Relaxed crystal structures

CaZn3Pt4O12 (Im-3), relaxed in r2SCAN:
{"group": "Im-3", "cell": {"a": 7.564}, "sites": [["Ca", "2a", 0, 0, 0], ["Zn", "6b", 0, 0.5, 0.5], ["Pt", "8c", 0.25, 0.25, 0.25], ["O", "24g", 0, 0.1753, 0.305]]}
